Relaxed structures from a DFT study of Mn at the Σ9 (114)[1-10] symmetric tilt grain boundary in fcc Ir

They can include metastable forms and reference structures, such as a clean host or a free molecule. Learned potentials proposed many of the starting structures, and made any amorphous part.

A periodic cell (Ir199Mn, net moment 2.9 μB), relaxed in r2SCAN with the first 36 atoms held:
200
Lattice="10.8752 0 0 5.4376 11.5349 0 0 0 23.2829" pbc="T T T"
Ir 4.758 9.458 0.509
Ir 7.477 9.458 0.509
Ir 10.196 9.458 0.509
Ir 12.914 9.458 0.509
Ir 3.399 4.571 0.567
Ir 6.117 4.571 0.567
Ir 8.836 4.571 0.567
Ir 11.555 4.571 0.567
Ir 0.68 0.226 0.78
Ir 3.399 0.226 0.78
Ir 6.117 0.226 0.78
Ir 8.836 0.226 0.78
Ir 6.117 7.232 1.702
Ir 8.836 7.232 1.702
Ir 11.555 7.232 1.702
Ir 14.274 7.232 1.702
Ir 2.039 2.496 1.785
Ir 4.758 2.496 1.785
Ir 7.477 2.496 1.785
Ir 10.196 2.496 1.785
Ir 4.758 4.405 21.476
Ir 7.477 4.405 21.476
Ir 10.196 4.405 21.476
Ir 12.914 4.405 21.476
Ir 6.117 8.802 21.663
Ir 8.836 8.802 21.663
Ir 11.555 8.802 21.663
Ir 14.274 8.802 21.663
Ir 2.039 1.825 22.407
Ir 4.758 1.825 22.407
Ir 7.477 1.825 22.407
Ir 10.196 1.825 22.407
Ir 4.758 6.691 22.827
Ir 7.477 6.691 22.827
Ir 10.196 6.691 22.827
Ir 12.914 6.691 22.827
Ir 6.118 9.696 2.721
Ir 8.837 9.696 2.722
Ir 11.556 9.695 2.722
Ir 14.275 9.695 2.722
Ir 4.759 5.189 2.884
Ir 7.478 5.19 2.884
Ir 10.197 5.189 2.884
Ir 12.915 5.19 2.884
Ir 0.679 0.719 3.385
Ir 3.397 0.719 3.386
Ir 6.116 0.719 3.385
Ir 8.836 0.719 3.385
Ir 4.759 7.769 3.961
Ir 7.477 7.77 3.961
Ir 10.196 7.769 3.961
Ir 12.915 7.77 3.961
Ir 3.398 3.272 4.182
Ir 6.118 3.272 4.18
Ir 8.838 3.272 4.18
Ir 11.558 3.272 4.182
Ir 7.478 10.381 4.891
Ir 10.196 10.381 4.89
Ir 12.915 10.381 4.89
Ir 15.634 10.381 4.89
Ir 3.399 5.844 5.207
Ir 6.118 5.844 5.207
Ir 8.837 5.844 5.207
Ir 11.556 5.844 5.207
Ir 2.041 1.369 5.623
Ir 4.759 1.369 5.621
Ir 7.479 1.369 5.62
Ir 10.198 1.369 5.621
Ir 6.119 8.445 6.211
Ir 8.837 8.445 6.211
Ir 11.556 8.444 6.211
Ir 14.276 8.444 6.211
Ir 2.039 3.899 6.463
Ir 4.758 3.896 6.459
Ir 7.477 3.897 6.458
Ir 10.195 3.896 6.459
Ir 6.119 10.973 7.141
Ir 8.838 10.973 7.141
Ir 11.557 10.973 7.139
Ir 14.275 10.973 7.139
Ir 4.759 6.524 7.494
Ir 7.478 6.524 7.495
Ir 10.197 6.523 7.494
Ir 12.915 6.526 7.498
Ir 3.399 1.958 7.903
Ir 6.117 1.958 7.899
Ir 8.837 1.959 7.899
Ir 11.555 1.958 7.903
Ir 4.759 9.046 8.522
Ir 7.478 9.046 8.523
Ir 10.196 9.046 8.521
Ir 12.915 9.046 8.521
Ir 3.397 4.581 8.639
Ir 6.117 4.58 8.634
Ir 8.837 4.58 8.634
Ir 11.557 4.581 8.639
Ir 2.042 0.1 9.444
Ir 4.76 0.098 9.438
Ir 7.48 0.098 9.438
Ir 10.199 0.098 9.438
Ir 3.395 7.134 9.842
Ir 6.116 7.135 9.843
Ir 8.84 7.135 9.843
Ir 11.56 7.135 9.842
Ir 2.039 2.737 10.023
Ir 4.761 2.736 10.018
Ir 7.477 2.732 10.019
Ir 10.194 2.737 10.018
Ir 6.12 9.712 10.77
Ir 8.839 9.713 10.77
Ir 11.557 9.716 10.767
Ir 14.276 9.715 10.767
Ir 3.389 4.835 11.202
Ir 6.123 4.842 11.18
Ir 8.832 4.842 11.18
Ir 11.566 4.835 11.203
Ir 3.399 2.105 12.149
Ir 6.116 2.086 12.15
Ir 8.838 2.085 12.15
Ir 11.554 2.103 12.149
Ir 4.749 6.942 12.215
Ir 10.206 6.942 12.216
Ir 12.915 6.928 12.23
Ir 7.478 6.956 12.214
Ir 7.479 11.327 12.418
Ir 10.197 11.309 12.425
Ir 12.916 11.313 12.419
Ir 15.636 11.308 12.425
Mn 2.04 4.316 13.334
Ir 4.766 4.307 13.346
Ir 7.478 4.306 13.346
Ir 10.189 4.308 13.346
Ir 6.116 9.03 13.429
Ir 8.839 9.03 13.429
Ir 11.555 9.048 13.423
Ir 14.276 9.047 13.424
Ir 2.038 1.811 14.346
Ir 4.749 1.841 14.359
Ir 7.476 1.841 14.362
Ir 10.204 1.841 14.359
Ir 6.114 6.345 14.531
Ir 8.841 6.346 14.531
Ir 3.4 6.354 14.528
Ir 11.555 6.353 14.528
Ir 7.477 10.803 15.03
Ir 10.197 10.82 15.029
Ir 12.915 10.816 15.025
Ir 15.633 10.819 15.029
Ir 3.386 3.764 15.573
Ir 6.112 3.764 15.602
Ir 8.841 3.764 15.602
Ir 11.566 3.764 15.574
Ir 4.762 8.271 15.832
Ir 7.477 8.273 15.819
Ir 10.192 8.271 15.831
Ir 12.915 8.266 15.814
Ir 0.681 1.154 16.531
Ir 3.397 1.154 16.531
Ir 6.116 1.158 16.531
Ir 8.838 1.158 16.531
Ir 4.756 5.69 16.84
Ir 7.477 5.687 16.843
Ir 10.198 5.69 16.84
Ir 12.915 5.686 16.836
Ir 6.114 10.159 17.261
Ir 8.841 10.16 17.262
Ir 11.556 10.169 17.266
Ir 14.274 10.169 17.265
Ir 2.039 3.091 17.847
Ir 4.757 3.092 17.852
Ir 7.477 3.089 17.853
Ir 10.197 3.092 17.851
Ir 6.118 7.633 18.102
Ir 8.835 7.633 18.102
Ir 11.557 7.636 18.098
Ir 14.271 7.636 18.098
Ir 2.039 0.563 18.778
Ir 4.756 0.561 18.781
Ir 7.477 0.563 18.778
Ir 10.197 0.561 18.78
Ir 3.398 5.013 19.126
Ir 6.118 5.015 19.129
Ir 8.836 5.015 19.129
Ir 11.556 5.013 19.126
Ir 4.757 9.577 19.545
Ir 7.477 9.576 19.542
Ir 10.196 9.577 19.546
Ir 12.914 9.578 19.544
Ir 3.398 2.49 20.161
Ir 6.114 2.491 20.156
Ir 8.838 2.491 20.155
Ir 11.554 2.49 20.16
Ir 4.756 6.953 20.278
Ir 7.476 6.953 20.279
Ir 10.196 6.954 20.278
Ir 12.914 6.953 20.278
Ir 6.118 11.436 21.081
Ir 8.835 11.436 21.081
Ir 11.555 11.437 21.08
Ir 14.273 11.437 21.079

A periodic cell (Ir199Mn, net moment 3.1 μB), relaxed in r2SCAN with the first 36 atoms held:
200
Lattice="10.8752 0 0 5.4376 11.5349 0 0 0 23.2829" pbc="T T T"
Ir 4.758 9.458 0.509
Ir 7.477 9.458 0.509
Ir 10.196 9.458 0.509
Ir 12.914 9.458 0.509
Ir 3.399 4.571 0.567
Ir 6.117 4.571 0.567
Ir 8.836 4.571 0.567
Ir 11.555 4.571 0.567
Ir 0.68 0.226 0.78
Ir 3.399 0.226 0.78
Ir 6.117 0.226 0.78
Ir 8.836 0.226 0.78
Ir 6.117 7.232 1.702
Ir 8.836 7.232 1.702
Ir 11.555 7.232 1.702
Ir 14.274 7.232 1.702
Ir 2.039 2.496 1.785
Ir 4.758 2.496 1.785
Ir 7.477 2.496 1.785
Ir 10.196 2.496 1.785
Ir 4.758 4.405 21.476
Ir 7.477 4.405 21.476
Ir 10.196 4.405 21.476
Ir 12.914 4.405 21.476
Ir 6.117 8.802 21.663
Ir 8.836 8.802 21.663
Ir 11.555 8.802 21.663
Ir 14.274 8.802 21.663
Ir 2.039 1.825 22.407
Ir 4.758 1.825 22.407
Ir 7.477 1.825 22.407
Ir 10.196 1.825 22.407
Ir 4.758 6.691 22.827
Ir 7.477 6.691 22.827
Ir 10.196 6.691 22.827
Ir 12.914 6.691 22.827
Ir 6.118 9.697 2.723
Ir 8.837 9.697 2.723
Ir 11.556 9.697 2.724
Ir 14.275 9.697 2.723
Ir 4.759 5.19 2.883
Ir 7.478 5.19 2.883
Ir 10.197 5.189 2.883
Ir 12.915 5.189 2.884
Ir 0.679 0.719 3.386
Ir 3.396 0.719 3.388
Ir 6.116 0.72 3.387
Ir 8.838 0.719 3.388
Ir 4.758 7.77 3.962
Ir 7.478 7.769 3.961
Ir 10.196 7.77 3.962
Ir 12.915 7.77 3.962
Ir 3.4 3.272 4.18
Ir 6.119 3.273 4.179
Ir 8.837 3.272 4.18
Ir 11.556 3.272 4.183
Ir 7.477 10.382 4.894
Ir 10.196 10.382 4.892
Ir 12.916 10.382 4.892
Ir 15.635 10.383 4.893
Ir 3.398 5.843 5.206
Ir 6.118 5.844 5.206
Ir 8.838 5.843 5.206
Ir 11.556 5.843 5.207
Ir 2.039 1.37 5.627
Ir 4.758 1.369 5.625
Ir 7.48 1.369 5.625
Ir 10.199 1.37 5.627
Ir 6.119 8.445 6.213
Ir 8.836 8.447 6.211
Ir 11.556 8.447 6.211
Ir 14.276 8.447 6.211
Ir 2.039 3.896 6.461
Ir 4.758 3.896 6.458
Ir 7.477 3.896 6.458
Ir 10.196 3.896 6.461
Ir 6.119 10.977 7.147
Ir 8.837 10.974 7.144
Ir 11.557 10.974 7.143
Ir 14.277 10.974 7.144
Ir 4.757 6.526 7.492
Ir 7.48 6.526 7.492
Ir 10.198 6.526 7.493
Ir 12.914 6.526 7.493
Ir 3.397 1.956 7.904
Ir 6.118 1.956 7.905
Ir 8.839 1.957 7.903
Ir 11.556 1.958 7.926
Ir 4.759 9.05 8.522
Ir 7.477 9.05 8.522
Ir 10.196 9.049 8.522
Ir 12.915 9.048 8.522
Ir 3.401 4.586 8.631
Ir 6.117 4.582 8.633
Ir 8.834 4.586 8.632
Ir 11.555 4.573 8.639
Ir 4.76 0.098 9.444
Ir 7.481 0.098 9.444
Ir 2.038 0.106 9.468
Ir 10.202 0.106 9.468
Ir 3.4 7.131 9.835
Ir 6.118 7.138 9.84
Ir 8.836 7.131 9.835
Ir 11.556 7.137 9.836
Ir 2.036 2.748 10.043
Ir 4.753 2.741 10.013
Ir 7.483 2.74 10.013
Ir 10.2 2.747 10.043
Ir 6.12 9.709 10.775
Ir 8.838 9.702 10.775
Ir 11.558 9.707 10.775
Ir 14.277 9.702 10.775
Ir 3.398 4.845 11.181
Ir 8.839 4.845 11.181
Ir 6.118 4.851 11.182
Ir 11.556 4.854 11.183
Ir 3.441 2.067 12.137
Ir 6.118 2.069 12.143
Ir 8.795 2.07 12.138
Mn 11.556 2.056 12.123
Ir 4.759 6.965 12.21
Ir 7.477 6.965 12.211
Ir 10.196 6.958 12.211
Ir 12.915 6.957 12.211
Ir 7.477 11.289 12.434
Ir 10.193 11.299 12.422
Ir 12.922 11.299 12.422
Ir 15.638 11.29 12.433
Ir 2.039 4.306 13.331
Ir 4.756 4.299 13.339
Ir 7.481 4.299 13.339
Ir 10.198 4.305 13.33
Ir 6.118 9.048 13.424
Ir 11.556 9.021 13.442
Ir 8.843 9.018 13.457
Ir 14.269 9.018 13.457
Ir 2.023 1.83 14.315
Ir 10.212 1.83 14.315
Ir 4.753 1.837 14.361
Ir 7.481 1.836 14.362
Ir 6.118 6.338 14.525
Ir 11.556 6.336 14.525
Ir 3.406 6.354 14.526
Ir 8.831 6.354 14.527
Ir 7.478 10.818 15.03
Ir 10.197 10.816 15.026
Ir 12.915 10.816 15.026
Ir 15.634 10.818 15.029
Ir 3.395 3.759 15.589
Ir 6.118 3.76 15.595
Ir 8.84 3.759 15.589
Ir 11.555 3.752 15.579
Ir 4.756 8.26 15.819
Ir 7.479 8.26 15.819
Ir 10.198 8.261 15.822
Ir 12.912 8.261 15.822
Ir 0.68 1.157 16.514
Ir 3.397 1.156 16.523
Ir 6.117 1.153 16.531
Ir 8.839 1.156 16.523
Ir 4.757 5.686 16.844
Ir 7.478 5.686 16.844
Ir 10.197 5.686 16.841
Ir 12.914 5.686 16.841
Ir 6.118 10.164 17.261
Ir 8.835 10.166 17.264
Ir 11.556 10.163 17.262
Ir 14.277 10.166 17.263
Ir 2.039 3.091 17.843
Ir 4.758 3.093 17.848
Ir 7.477 3.092 17.848
Ir 10.197 3.091 17.844
Ir 6.117 7.634 18.098
Ir 8.837 7.635 18.101
Ir 11.555 7.635 18.101
Ir 14.273 7.635 18.1
Ir 2.036 0.562 18.774
Ir 4.753 0.562 18.769
Ir 7.481 0.562 18.769
Ir 10.199 0.562 18.774
Ir 3.398 5.012 19.128
Ir 6.117 5.014 19.129
Ir 8.837 5.012 19.129
Ir 11.555 5.012 19.127
Ir 4.758 9.575 19.542
Ir 7.477 9.575 19.542
Ir 10.196 9.578 19.544
Ir 12.915 9.577 19.543
Ir 3.397 2.489 20.157
Ir 6.116 2.488 20.158
Ir 8.836 2.489 20.157
Ir 11.554 2.488 20.157
Ir 4.757 6.952 20.279
Ir 7.476 6.952 20.279
Ir 10.195 6.953 20.278
Ir 12.914 6.953 20.278
Ir 6.117 11.437 21.081
Ir 8.835 11.438 21.077
Ir 11.555 11.438 21.073
Ir 14.275 11.438 21.076

A periodic cell (Ir199Mn, net moment 2.8 μB), relaxed in r2SCAN with the first 36 atoms held:
200
Lattice="10.8752 0 0 5.4376 11.5349 0 0 0 23.2829" pbc="T T T"
Ir 4.758 9.458 0.509
Ir 7.477 9.458 0.509
Ir 10.196 9.458 0.509
Ir 12.914 9.458 0.509
Ir 3.399 4.571 0.567
Ir 6.117 4.571 0.567
Ir 8.836 4.571 0.567
Ir 11.555 4.571 0.567
Ir 0.68 0.226 0.78
Ir 3.399 0.226 0.78
Ir 6.117 0.226 0.78
Ir 8.836 0.226 0.78
Ir 6.117 7.232 1.702
Ir 8.836 7.232 1.702
Ir 11.555 7.232 1.702
Ir 14.274 7.232 1.702
Ir 2.039 2.496 1.785
Ir 4.758 2.496 1.785
Ir 7.477 2.496 1.785
Ir 10.196 2.496 1.785
Ir 4.758 4.405 21.476
Ir 7.477 4.405 21.476
Ir 10.196 4.405 21.476
Ir 12.914 4.405 21.476
Ir 6.117 8.802 21.663
Ir 8.836 8.802 21.663
Ir 11.555 8.802 21.663
Ir 14.274 8.802 21.663
Ir 2.039 1.825 22.407
Ir 4.758 1.825 22.407
Ir 7.477 1.825 22.407
Ir 10.196 1.825 22.407
Ir 4.758 6.691 22.827
Ir 7.477 6.691 22.827
Ir 10.196 6.691 22.827
Ir 12.914 6.691 22.827
Ir 6.118 9.694 2.723
Ir 8.837 9.691 2.722
Ir 11.556 9.691 2.723
Ir 14.275 9.691 2.722
Ir 4.758 5.194 2.884
Ir 7.478 5.194 2.884
Ir 10.198 5.188 2.887
Ir 12.914 5.188 2.888
Ir 0.679 0.717 3.386
Ir 3.397 0.71 3.385
Ir 6.117 0.713 3.383
Ir 8.836 0.71 3.385
Ir 4.759 7.764 3.96
Ir 7.477 7.764 3.96
Ir 10.198 7.763 3.963
Ir 12.913 7.763 3.964
Ir 3.406 3.267 4.166
Ir 6.118 3.268 4.168
Ir 8.83 3.267 4.166
Ir 11.556 3.269 4.189
Ir 7.483 10.369 4.893
Ir 10.198 10.379 4.891
Ir 12.913 10.379 4.891
Ir 15.629 10.369 4.893
Ir 3.396 5.84 5.212
Ir 6.118 5.84 5.208
Ir 8.84 5.841 5.212
Ir 11.555 5.838 5.223
Ir 2.037 1.366 5.619
Ir 4.758 1.369 5.616
Ir 7.48 1.369 5.616
Ir 10.2 1.366 5.62
Ir 6.118 8.448 6.212
Ir 8.839 8.442 6.209
Ir 11.556 8.435 6.215
Ir 14.273 8.442 6.21
Ir 4.758 3.893 6.449
Ir 7.476 3.894 6.449
Ir 2.028 3.892 6.468
Ir 10.206 3.892 6.467
Ir 6.119 10.96 7.139
Ir 8.837 10.976 7.138
Ir 11.557 10.967 7.141
Ir 14.276 10.976 7.138
Ir 4.754 6.522 7.49
Ir 7.483 6.522 7.489
Ir 10.204 6.506 7.514
Ir 12.907 6.506 7.514
Ir 3.391 1.964 7.897
Ir 6.118 1.956 7.896
Ir 8.844 1.964 7.898
Ir 11.556 1.95 7.895
Ir 4.756 9.041 8.518
Ir 7.479 9.041 8.518
Ir 10.198 9.042 8.521
Ir 12.913 9.042 8.521
Ir 3.414 4.567 8.624
Ir 6.117 4.582 8.631
Ir 8.821 4.566 8.624
Mn 11.554 4.59 8.657
Ir 2.038 0.102 9.444
Ir 4.757 0.103 9.438
Ir 7.483 0.103 9.437
Ir 10.202 0.101 9.444
Ir 3.396 7.126 9.831
Ir 6.118 7.133 9.836
Ir 8.841 7.126 9.832
Ir 11.556 7.162 9.856
Ir 4.755 2.73 10.016
Ir 7.48 2.73 10.016
Ir 2.037 2.757 10.001
Ir 10.198 2.757 10.001
Ir 6.12 9.71 10.766
Ir 8.839 9.709 10.766
Ir 11.557 9.729 10.764
Ir 14.275 9.708 10.766
Ir 3.392 4.844 11.173
Ir 6.118 4.844 11.18
Ir 8.843 4.844 11.173
Ir 11.555 4.856 11.157
Ir 3.396 2.096 12.148
Ir 8.838 2.095 12.148
Ir 11.555 2.119 12.139
Ir 6.117 2.102 12.15
Ir 4.757 6.963 12.206
Ir 7.477 6.963 12.207
Ir 10.198 6.956 12.211
Ir 12.912 6.955 12.211
Ir 7.477 11.321 12.409
Ir 10.197 11.32 12.414
Ir 12.917 11.32 12.414
Ir 15.636 11.322 12.409
Ir 2.04 4.302 13.341
Ir 4.758 4.31 13.339
Ir 7.478 4.31 13.339
Ir 10.195 4.302 13.341
Ir 6.118 9.044 13.429
Ir 8.835 9.043 13.429
Ir 11.555 9.043 13.42
Ir 14.275 9.043 13.429
Ir 2.035 1.834 14.356
Ir 4.754 1.839 14.355
Ir 7.48 1.839 14.355
Ir 10.198 1.834 14.356
Ir 11.555 6.347 14.522
Ir 3.398 6.351 14.523
Ir 6.118 6.35 14.523
Ir 8.837 6.351 14.523
Ir 7.477 10.818 15.023
Ir 10.196 10.819 15.022
Ir 12.915 10.819 15.022
Ir 15.634 10.818 15.023
Ir 3.396 3.766 15.595
Ir 6.117 3.766 15.597
Ir 8.838 3.766 15.595
Ir 11.555 3.764 15.597
Ir 4.758 8.267 15.82
Ir 7.476 8.267 15.82
Ir 10.196 8.267 15.819
Ir 12.914 8.267 15.819
Ir 0.679 1.155 16.529
Ir 3.398 1.157 16.529
Ir 6.117 1.157 16.525
Ir 8.836 1.157 16.529
Ir 4.758 5.691 16.844
Ir 7.477 5.691 16.844
Ir 10.197 5.692 16.843
Ir 12.914 5.692 16.843
Ir 6.118 10.167 17.262
Ir 8.837 10.168 17.262
Ir 11.555 10.168 17.261
Ir 14.274 10.168 17.262
Ir 2.039 3.093 17.85
Ir 4.758 3.094 17.848
Ir 7.477 3.094 17.848
Ir 10.195 3.093 17.85
Ir 6.117 7.638 18.098
Ir 8.836 7.639 18.098
Ir 11.554 7.64 18.098
Ir 14.273 7.639 18.098
Ir 2.039 0.563 18.777
Ir 4.758 0.564 18.776
Ir 7.476 0.564 18.777
Ir 10.195 0.563 18.777
Ir 3.398 5.014 19.13
Ir 6.117 5.013 19.131
Ir 8.836 5.014 19.13
Ir 11.555 5.014 19.13
Ir 4.758 9.578 19.543
Ir 7.477 9.578 19.543
Ir 10.196 9.579 19.543
Ir 12.914 9.579 19.543
Ir 3.398 2.49 20.159
Ir 6.116 2.489 20.16
Ir 8.835 2.49 20.159
Ir 11.554 2.489 20.158
Ir 4.757 6.955 20.276
Ir 7.476 6.955 20.276
Ir 10.194 6.955 20.277
Ir 12.914 6.955 20.277
Ir 6.117 11.438 21.08
Ir 8.836 11.437 21.08
Ir 11.555 11.437 21.079
Ir 14.273 11.437 21.079

A periodic cell (Ir199Mn, net moment 2.7 μB), relaxed in r2SCAN with the first 36 atoms held:
200
Lattice="10.8752 0 0 5.4376 11.5349 0 0 0 23.2829" pbc="T T T"
Ir 4.758 9.458 0.509
Ir 7.477 9.458 0.509
Ir 10.196 9.458 0.509
Ir 12.914 9.458 0.509
Ir 3.399 4.571 0.567
Ir 6.117 4.571 0.567
Ir 8.836 4.571 0.567
Ir 11.555 4.571 0.567
Ir 0.68 0.226 0.78
Ir 3.399 0.226 0.78
Ir 6.117 0.226 0.78
Ir 8.836 0.226 0.78
Ir 6.117 7.232 1.702
Ir 8.836 7.232 1.702
Ir 11.555 7.232 1.702
Ir 14.274 7.232 1.702
Ir 2.039 2.496 1.785
Ir 4.758 2.496 1.785
Ir 7.477 2.496 1.785
Ir 10.196 2.496 1.785
Ir 4.758 4.405 21.476
Ir 7.477 4.405 21.476
Ir 10.196 4.405 21.476
Ir 12.914 4.405 21.476
Ir 6.117 8.802 21.663
Ir 8.836 8.802 21.663
Ir 11.555 8.802 21.663
Ir 14.274 8.802 21.663
Ir 2.039 1.825 22.407
Ir 4.758 1.825 22.407
Ir 7.477 1.825 22.407
Ir 10.196 1.825 22.407
Ir 4.758 6.691 22.827
Ir 7.477 6.691 22.827
Ir 10.196 6.691 22.827
Ir 12.914 6.691 22.827
Ir 6.118 9.694 2.723
Ir 8.838 9.694 2.723
Ir 11.556 9.694 2.723
Ir 14.275 9.694 2.723
Ir 4.759 5.187 2.883
Ir 7.478 5.187 2.882
Ir 10.197 5.187 2.883
Ir 12.916 5.187 2.883
Ir 0.679 0.717 3.386
Ir 3.397 0.717 3.386
Ir 6.117 0.717 3.387
Ir 8.835 0.717 3.387
Ir 4.758 7.766 3.961
Ir 7.477 7.766 3.962
Ir 10.196 7.766 3.961
Ir 12.915 7.766 3.961
Ir 3.4 3.269 4.183
Ir 6.119 3.269 4.183
Ir 8.838 3.269 4.183
Ir 11.556 3.27 4.183
Ir 7.478 10.378 4.892
Ir 10.196 10.377 4.892
Ir 12.916 10.378 4.891
Ir 15.635 10.378 4.892
Ir 3.399 5.839 5.205
Ir 6.118 5.839 5.205
Ir 8.837 5.838 5.205
Ir 11.556 5.839 5.205
Ir 2.041 1.366 5.626
Ir 4.76 1.366 5.626
Ir 7.479 1.366 5.627
Ir 10.198 1.366 5.626
Ir 6.118 8.439 6.211
Ir 8.838 8.439 6.211
Ir 11.556 8.44 6.211
Ir 14.275 8.44 6.211
Ir 2.039 3.893 6.463
Ir 4.757 3.892 6.462
Ir 7.477 3.893 6.463
Ir 10.196 3.892 6.462
Ir 6.119 10.969 7.141
Ir 8.838 10.969 7.141
Ir 11.557 10.969 7.141
Ir 14.275 10.969 7.141
Ir 4.759 6.516 7.492
Ir 7.478 6.513 7.493
Ir 10.197 6.516 7.491
Ir 12.915 6.517 7.49
Ir 3.397 1.953 7.911
Ir 6.116 1.953 7.91
Ir 8.839 1.953 7.91
Ir 11.557 1.953 7.911
Ir 4.759 9.04 8.52
Ir 7.478 9.038 8.52
Ir 10.197 9.04 8.52
Ir 12.915 9.041 8.52
Ir 3.397 4.574 8.641
Ir 6.114 4.57 8.64
Ir 8.841 4.57 8.64
Ir 11.557 4.574 8.641
Ir 2.042 0.091 9.446
Ir 4.76 0.089 9.446
Ir 7.48 0.092 9.445
Ir 10.199 0.09 9.445
Ir 3.4 7.122 9.834
Ir 6.118 7.12 9.834
Ir 8.838 7.12 9.833
Ir 11.556 7.122 9.833
Ir 2.04 2.728 10.038
Ir 4.755 2.731 10.033
Ir 7.477 2.732 10.026
Ir 10.199 2.73 10.032
Ir 6.117 9.693 10.762
Ir 8.841 9.692 10.762
Ir 11.559 9.699 10.771
Ir 14.275 9.7 10.771
Ir 3.397 4.846 11.191
Ir 6.117 4.842 11.19
Ir 8.838 4.842 11.19
Ir 11.559 4.846 11.191
Ir 3.389 2.063 12.183
Ir 6.111 2.068 12.152
Ir 8.843 2.069 12.152
Ir 11.564 2.065 12.184
Ir 4.756 6.965 12.209
Ir 7.477 6.968 12.207
Ir 10.199 6.965 12.209
Ir 12.915 6.987 12.197
Ir 7.479 11.296 12.411
Ir 10.192 11.305 12.417
Ir 12.917 11.308 12.416
Ir 15.641 11.305 12.418
Ir 4.752 4.296 13.349
Ir 7.478 4.305 13.347
Ir 10.204 4.296 13.349
Ir 2.04 4.263 13.353
Ir 6.118 9.046 13.421
Ir 8.837 9.046 13.422
Ir 11.557 9.042 13.438
Ir 14.274 9.041 13.439
Mn 2.039 1.8 14.35
Ir 7.477 1.842 14.365
Ir 4.774 1.854 14.371
Ir 10.179 1.854 14.371
Ir 3.394 6.338 14.517
Ir 6.116 6.346 14.522
Ir 8.839 6.346 14.522
Ir 11.56 6.339 14.517
Ir 7.478 10.822 15.015
Ir 10.19 10.828 15.023
Ir 12.915 10.819 15.026
Ir 15.641 10.828 15.023
Ir 3.396 3.766 15.601
Ir 6.114 3.772 15.607
Ir 8.839 3.772 15.607
Ir 11.557 3.766 15.601
Ir 4.758 8.269 15.818
Ir 7.477 8.26 15.82
Ir 10.197 8.268 15.818
Ir 12.915 8.261 15.816
Ir 0.687 1.164 16.51
Ir 3.392 1.164 16.509
Ir 6.112 1.158 16.532
Ir 8.842 1.158 16.532
Ir 4.763 5.703 16.847
Ir 7.477 5.703 16.843
Ir 10.191 5.703 16.847
Ir 12.915 5.692 16.838
Ir 6.122 10.17 17.256
Ir 8.834 10.17 17.256
Ir 11.554 10.17 17.26
Ir 14.276 10.17 17.26
Ir 2.039 3.089 17.843
Ir 10.198 3.093 17.85
Ir 4.756 3.093 17.85
Ir 7.477 3.094 17.851
Ir 6.111 7.636 18.098
Ir 8.842 7.636 18.098
Ir 11.557 7.643 18.1
Ir 14.271 7.643 18.099
Ir 2.039 0.56 18.773
Ir 4.759 0.564 18.779
Ir 7.477 0.564 18.779
Ir 10.194 0.564 18.779
Ir 3.397 5.014 19.127
Ir 6.118 5.015 19.132
Ir 8.836 5.015 19.132
Ir 11.557 5.014 19.127
Ir 4.759 9.578 19.542
Ir 7.477 9.577 19.541
Ir 10.195 9.578 19.542
Ir 12.914 9.579 19.541
Ir 3.397 2.489 20.156
Ir 6.118 2.492 20.161
Ir 8.834 2.492 20.16
Ir 11.555 2.489 20.155
Ir 4.756 6.955 20.279
Ir 7.476 6.959 20.276
Ir 10.197 6.955 20.279
Ir 12.914 6.955 20.277
Ir 6.118 11.438 21.083
Ir 8.836 11.438 21.083
Ir 11.551 11.439 21.069
Ir 14.278 11.439 21.07
